Relaxed structures from a DFT study of interstitial Cl in amorphous In-Ga oxide (In:Ga = 1:1)

They can include metastable forms and reference structures, such as a clean host or a free molecule. Learned potentials proposed many of the starting structures, and made any amorphous part.

A periodic cell (ClGa36In36O108, charge -1), relaxed in r2SCAN:
181
Lattice="13.1634 0 0 0 13.1634 0 0 0 13.1634" pbc="T T T"
In 8.794 6.694 0.135
O 11.666 10.558 0.17
O 11.842 3.103 0.384
In 0.693 10.118 0.381
Ga 8.577 12.158 0.478
Ga 2.118 0.388 0.6
O 7.748 4.982 0.625
O 6.737 12.578 0.725
O 2.582 9.219 0.757
O 10.461 5.488 0.927
O 10.335 8.109 0.931
O 10.185 0.039 1.013
O 3.884 0.744 1.128
O 6.113 2.694 1.107
O 1.519 11.956 1.134
O 1.194 1.86 1.246
O 9.4 2.779 1.349
Ga 5.343 5.472 1.562
Ga 4.392 2.433 1.683
O 3.875 4.255 1.731
Ga 5.945 8.563 1.706
In 4.865 12.036 1.696
In 2.681 7.402 1.786
Ga 10.908 3.773 1.921
O 7.6 7.666 1.938
O 9.157 11.053 1.861
O 4.752 7.193 2.012
Ga 11.127 6.737 2.213
In 11.29 11.457 2.176
O 5.92 10.289 2.334
O 0.014 10.139 2.387
Ga 9.773 1.073 2.492
In 7.655 3.397 2.539
In 9.091 9.159 2.502
O 1.804 5.718 2.647
O 7.998 1.28 2.814
O 12.749 12.771 2.82
O 11.769 5.048 3.028
O 6.514 5.209 2.972
Ga 1.182 11.811 3.04
In 0.164 1.581 3.078
O 11.208 2.223 3.101
Ga 2.671 4.085 3.196
O 12.637 7.421 3.204
O 3.201 11.572 3.207
O 3.873 2.35 3.45
O 9.772 7.336 3.444
Ga 7.976 6.338 3.462
Ga 0.248 5.659 3.581
O 2.303 8.522 3.59
O 0.959 3.478 3.73
O 9.054 4.767 3.73
O 5.552 12.755 3.717
Ga 0.482 8.981 3.776
O 10.692 10.051 3.888
O 10.214 12.938 3.877
O 7.784 9.547 4.142
Ga 6.395 10.894 4.091
O 1.71 0.36 4.218
Ga 3.073 10.101 4.38
In 3.754 0.37 4.511
O 6.645 2.856 4.521
In 7.19 0.744 4.614
O 1.127 10.656 4.589
O 3.554 4.572 4.749
O 4.959 10.005 4.844
Ga 4.93 3.353 4.987
In 10.93 8.297 5.079
O 7.592 11.907 5.148
In 10.827 1.363 5.159
O 12.813 1.475 5.247
O 7.613 7.03 5.226
In 9.583 11.376 5.159
Ga 10.016 4.917 5.338
O 0.719 5.542 5.416
O 8.941 1.781 5.685
Cl 4.541 7.121 5.659
O 12.966 8.548 5.669
In 0.225 3.437 5.808
Ga 7.894 8.802 5.795
O 4.486 1.819 5.92
O 11.185 3.563 5.92
O 11.021 6.391 5.911
Ga 1.107 0.439 6.05
In 2.707 5.571 6.333
O 2.926 9.933 6.285
O 9.567 9.42 6.383
O 5.801 4.515 6.471
Ga 4.713 9.193 6.496
O 8.617 4.832 6.589
Ga 7.096 5.906 6.588
O 0.013 12.278 6.647
In 7.454 3.081 6.708
In 0.636 10.268 6.66
O 6.985 0.975 6.768
O 10.154 12.77 6.825
O 2.873 12.944 6.758
O 1.465 2.138 6.91
In 12.854 6.596 7.013
O 6.592 9.163 6.983
Ga 8.875 0.819 7.471
In 3.397 1.754 7.659
O 1.73 6.84 7.675
O 3.215 4.203 7.842
O 13.065 4.397 7.814
O 5.507 11.637 7.938
In 11.15 3.432 8.088
O 11.973 10.266 8.118
In 3.298 11.268 8.057
Ga 6.229 0.092 8.167
O 9.242 2.527 8.227
In 11.834 12.487 8.201
O 6.595 6.412 8.277
O 4.443 9.411 8.336
O 11.808 1.513 8.636
In 5.087 4.948 8.628
Ga 6.458 10.146 8.603
O 1.468 10.318 8.595
O 6.79 3.46 8.811
O 12.224 7.466 8.775
In 10.071 9.746 8.761
O 5.061 1.271 8.896
O 7.873 0.3 9.011
O 9.41 7.763 9.003
In 1.335 3.59 9.141
O 8.188 10.521 9.111
O 10.403 4.959 9.309
Ga 2.137 6.655 9.444
O 2.489 1.926 9.553
O 4.012 6.676 9.665
Ga 10.797 6.736 9.659
In 0.055 9.277 9.744
O 0.193 12.856 9.739
O 10.47 11.886 9.786
In 8.65 3.715 9.913
In 7.673 7.185 9.946
Ga 4.464 8.43 9.89
O 6.295 8.792 10.038
O 3.303 12.146 10.012
Ga 5.787 2.464 10.102
Ga 12.549 1.271 10.322
O 4.653 3.892 10.421
O 1.91 5.119 10.405
In 8.465 12.204 10.496
O 1.176 7.716 10.583
Ga 1.593 12.162 10.69
O 0.078 2.881 10.798
O 11.344 9.422 10.836
O 6.288 11.519 10.798
O 7.769 5.358 10.918
O 3.524 9.421 11.009
Ga 3.148 1.735 11.233
Ga 4.683 12.245 11.265
O 10.029 3.275 11.416
O 4.909 1.003 11.512
O 7.024 2.807 11.497
O 10.823 6.783 11.544
O 0.602 10.802 11.458
In 11.628 11.562 11.518
O 11.683 0.508 11.756
In 7.061 9.771 11.845
O 1.989 0.418 11.915
In 3.502 4.997 11.854
O 8.145 7.994 11.877
O 8.52 0.486 12.168
In 11.246 4.784 12.154
Ga 0.901 6.827 12.212
O 8.75 10.955 12.199
Ga 6.835 4.509 12.289
O 2.777 3.087 12.43
Ga 11.32 8.575 12.529
O 0.068 5.22 12.556
In 10.255 1.688 12.743
Ga 3.871 9.659 12.732
In 0.689 3.205 12.842
O 5.306 5.371 12.845
In 6.66 1.223 12.903
O 4.146 11.506 12.882
O 2.554 6.516 12.966
O 13.063 8.141 13.051
O 5.587 8.99 13.098

A periodic cell (ClGa36In36O108, charge -1), relaxed in HSE06:
181
Lattice="13.1634 0 0 0 13.1634 0 0 0 13.1634" pbc="T T T"
In 8.789 6.737 0.153
O 11.683 10.575 0.16
O 11.823 3.115 0.374
In 0.698 10.11 0.383
Ga 8.566 12.165 0.483
Ga 2.107 0.388 0.608
O 7.751 5.024 0.571
O 2.578 9.194 0.734
O 6.742 12.621 0.754
O 10.453 5.508 0.94
O 10.338 8.12 0.925
O 10.161 0.058 1.008
O 6.132 2.668 1.142
O 1.526 11.947 1.134
O 3.868 0.748 1.153
O 1.154 1.846 1.228
O 9.396 2.794 1.366
Ga 5.354 5.46 1.553
Ga 4.418 2.42 1.72
Ga 5.954 8.571 1.704
In 4.87 12.05 1.697
O 3.895 4.237 1.757
In 2.697 7.394 1.783
O 9.188 11.047 1.84
Ga 10.909 3.778 1.922
O 7.614 7.685 1.943
O 4.767 7.188 1.991
Ga 11.133 6.743 2.221
In 11.3 11.458 2.164
O 5.906 10.299 2.328
O 0.01 10.138 2.382
Ga 9.784 1.075 2.497
In 9.101 9.174 2.518
In 7.662 3.389 2.567
O 1.827 5.722 2.671
O 12.757 12.769 2.804
O 8.029 1.305 2.872
O 6.551 5.206 2.94
O 11.791 5.048 3.008
Ga 1.182 11.804 3.036
In 0.17 1.575 3.083
O 11.22 2.224 3.093
Ga 2.684 4.087 3.215
O 12.656 7.414 3.188
O 3.2 11.58 3.212
O 9.785 7.352 3.446
O 3.878 2.342 3.473
Ga 7.991 6.344 3.465
Ga 0.259 5.66 3.58
O 2.304 8.535 3.567
O 0.976 3.463 3.734
O 9.066 4.78 3.744
O 5.544 12.762 3.732
Ga 0.482 8.979 3.768
O 10.683 10.062 3.894
O 10.232 12.949 3.887
O 7.757 9.533 4.122
Ga 6.388 10.892 4.083
O 1.707 0.352 4.232
Ga 3.071 10.104 4.372
In 3.745 0.373 4.508
O 6.638 2.85 4.547
In 7.184 0.74 4.631
O 1.123 10.651 4.582
O 3.558 4.561 4.772
O 4.955 10.003 4.835
Ga 4.923 3.335 5.021
In 10.824 1.386 5.143
In 10.921 8.315 5.095
O 7.608 11.904 5.11
O 12.804 1.473 5.248
O 7.61 7.028 5.224
In 9.596 11.394 5.166
Ga 10.019 4.924 5.355
O 0.715 5.523 5.419
O 8.954 1.773 5.713
Cl 4.525 7.121 5.67
O 12.953 8.559 5.657
In 0.234 3.422 5.807
Ga 7.883 8.808 5.778
O 4.471 1.796 5.935
O 11.193 3.572 5.929
O 11.026 6.403 5.907
Ga 1.102 0.431 6.057
In 2.701 5.563 6.34
O 2.928 9.946 6.274
O 9.55 9.422 6.357
O 5.804 4.508 6.481
Ga 4.708 9.202 6.488
O 8.608 4.825 6.582
Ga 7.092 5.898 6.581
In 0.634 10.267 6.647
In 7.461 3.076 6.716
O 0.016 12.27 6.666
O 6.994 0.974 6.776
O 10.149 12.751 6.84
O 2.86 12.933 6.787
O 1.474 2.126 6.895
In 12.849 6.581 7.009
O 6.587 9.18 6.968
Ga 8.887 0.817 7.48
In 3.388 1.725 7.668
O 1.71 6.818 7.668
O 3.218 4.214 7.843
O 13.075 4.365 7.817
O 5.51 11.649 7.954
In 11.162 3.413 8.089
O 11.955 10.259 8.129
In 3.288 11.261 8.061
Ga 6.237 0.101 8.178
O 9.251 2.524 8.239
In 11.825 12.469 8.206
O 6.595 6.414 8.262
O 4.441 9.43 8.323
O 11.797 1.492 8.638
In 5.087 4.962 8.62
Ga 6.468 10.158 8.588
O 1.458 10.286 8.572
O 6.799 3.462 8.803
O 12.226 7.447 8.766
In 10.077 9.752 8.815
O 5.069 1.281 8.902
O 7.886 0.28 9.006
O 9.422 7.772 9.021
O 8.193 10.517 9.124
In 1.349 3.597 9.151
O 10.404 4.952 9.28
Ga 2.139 6.659 9.434
O 2.5 1.938 9.554
O 4.007 6.701 9.611
Ga 10.801 6.722 9.652
In 0.053 9.264 9.734
O 10.471 11.876 9.812
O 0.169 12.834 9.766
In 8.66 3.728 9.898
In 7.674 7.194 9.925
Ga 4.468 8.441 9.867
O 6.298 8.795 10.012
O 3.293 12.129 10.018
Ga 5.784 2.494 10.091
Ga 12.534 1.262 10.32
O 4.659 3.923 10.411
O 1.927 5.126 10.397
In 8.464 12.205 10.506
O 1.169 7.707 10.574
Ga 1.59 12.159 10.703
O 0.095 2.855 10.786
O 11.36 9.423 10.838
O 6.282 11.52 10.807
O 7.733 5.358 10.851
O 3.547 9.405 11.016
Ga 3.14 1.724 11.238
Ga 4.678 12.242 11.268
O 10.009 3.305 11.429
O 4.894 0.995 11.522
O 6.998 2.819 11.499
O 10.826 6.781 11.535
O 0.609 10.795 11.463
In 11.66 11.573 11.516
O 11.655 0.519 11.753
In 7.051 9.764 11.824
O 1.994 0.406 11.922
In 3.487 4.976 11.864
O 8.123 7.984 11.863
O 8.507 0.499 12.162
In 11.222 4.802 12.185
Ga 0.898 6.817 12.205
O 8.706 10.964 12.206
Ga 6.835 4.542 12.251
O 2.747 3.084 12.413
O 0.055 5.207 12.52
Ga 11.33 8.575 12.525
In 10.233 1.702 12.739
Ga 3.881 9.659 12.736
In 0.663 3.196 12.826
O 5.288 5.34 12.845
In 6.653 1.237 12.891
O 4.16 11.502 12.891
O 2.535 6.486 12.977
O 13.067 8.14 13.041
O 5.599 9.003 13.102
